Relaxed structures: P63/mmc MnAs(10-10) on Im-3m Mo(110)

2 cells of MnAs(10-10) on 6 of Mo(110), with [0001] along [1-1-1]; the film is strained by +3.2% and −4.1% in the plane and +0.5% along its normal. The learned potential PET-MAD placed the film on the substrate, for up to three pairs of terminations. DFT then relaxed up to 6 Å on each side of the interface, with the rest of the substrate held and the rest of the film rigid, and the same atoms of each slab alone.

The interface (16 As, 16 Mn and 36 Mo atoms), relaxed in r2SCAN+rVV10:
68
Lattice="-5.4539 0 0 0 -7.713 0 0 0 38.4" pbc="T T F"
Mo -4.546 -6.425 6.847
Mo -1.819 -6.425 6.847
Mo -2.728 -3.854 6.847
Mo -0.001 -3.854 6.847
Mo -3.637 -1.283 6.847
Mo -0.91 -1.283 6.847
Mo -3.636 -5.142 8.968
Mo -0.909 -5.142 8.968
Mo -4.545 -2.571 8.968
Mo -1.818 -2.571 8.968
Mo -2.727 0 8.968
Mo 0 0 8.968
Mo -4.545 -6.428 11.193
Mo -1.818 -6.428 11.193
Mo -2.727 -3.857 11.193
Mo 0 -3.857 11.193
Mo -3.636 -1.286 11.193
Mo -0.909 -1.286 11.193
Mo -3.641 -5.138 13.419
Mo -0.915 -5.135 13.412
Mo -4.545 -2.571 13.42
Mo -1.818 -2.571 13.424
Mo -5.449 -0.004 13.419
Mo -2.721 -0.007 13.412
Mo -4.545 -6.428 15.59
Mo -1.818 -6.428 15.634
Mo -2.725 -3.859 15.654
Mo -5.447 -3.847 15.651
Mo -3.643 -1.295 15.651
Mo -0.911 -1.283 15.654
Mo -2.842 -7.673 17.757
Mo -0.794 -5.181 17.757
Mo -5.427 -7.698 17.875
Mo -3.663 -5.157 17.875
Mo -4.545 -2.571 17.881
Mo -1.818 -2.571 17.875
As -2.059 -4.482 19.794
As -1.576 -0.657 19.794
Mn -0.414 -2.706 20.542
Mn -3.22 -2.434 20.542
Mn -3.211 -6.549 20.573
Mn -0.422 -6.304 20.571
As -4.512 -4.493 21.667
As -4.577 -0.646 21.667
As -1.817 -6.426 22.762
As -1.817 -2.57 22.769
Mn -3.183 -4.492 23.823
Mn -0.46 -4.499 23.819
Mn -3.174 -0.641 23.818
Mn -0.451 -0.648 23.823
As -4.544 -6.426 24.893
As -4.544 -2.57 24.893
As -1.817 -4.498 25.977
As -1.817 -0.642 25.977
Mn -3.18 -6.426 27.06
Mn -0.454 -6.426 27.06
Mn -3.18 -2.57 27.06
Mn -0.454 -2.57 27.06
As -4.544 -4.498 28.144
As -4.544 -0.642 28.144
As -1.817 -6.426 29.227
As -1.817 -2.57 29.227
Mn -3.18 -4.498 30.311
Mn -0.454 -4.498 30.311
Mn -3.18 -0.642 30.311
Mn -0.454 -0.642 30.311
As -4.544 -6.426 31.394
As -4.544 -2.57 31.394

The strained slab of P63/mmc MnAs(10-10) alone (16 As and 16 Mn atoms), relaxed in r2SCAN+rVV10:
32
Lattice="-5.4539 0 0 0 -7.713 0 0 0 25.6" pbc="T T F"
As -1.815 -4.495 6.942
As -1.815 -0.638 6.942
Mn -3.132 -6.423 8.007
Mn -0.499 -6.423 8.009
Mn -3.132 -2.566 8.007
Mn -0.499 -2.566 8.009
As -4.542 -4.495 8.948
As -4.542 -0.638 8.948
As -1.817 -6.423 10.205
As -1.817 -2.567 10.205
Mn -3.189 -4.495 11.183
Mn -0.443 -4.495 11.182
Mn -3.189 -0.638 11.183
Mn -0.443 -0.638 11.182
As -4.543 -6.423 12.258
As -4.543 -2.567 12.258
As -1.816 -4.495 13.342
As -1.816 -0.638 13.342
Mn -3.179 -6.423 14.425
Mn -0.453 -6.423 14.425
Mn -3.179 -2.567 14.425
Mn -0.453 -2.567 14.425
As -4.543 -4.495 15.509
As -4.543 -0.638 15.509
As -1.816 -6.423 16.592
As -1.816 -2.567 16.592
Mn -3.179 -4.495 17.676
Mn -0.453 -4.495 17.676
Mn -3.179 -0.638 17.676
Mn -0.453 -0.638 17.676
As -4.543 -6.423 18.759
As -4.543 -2.567 18.759
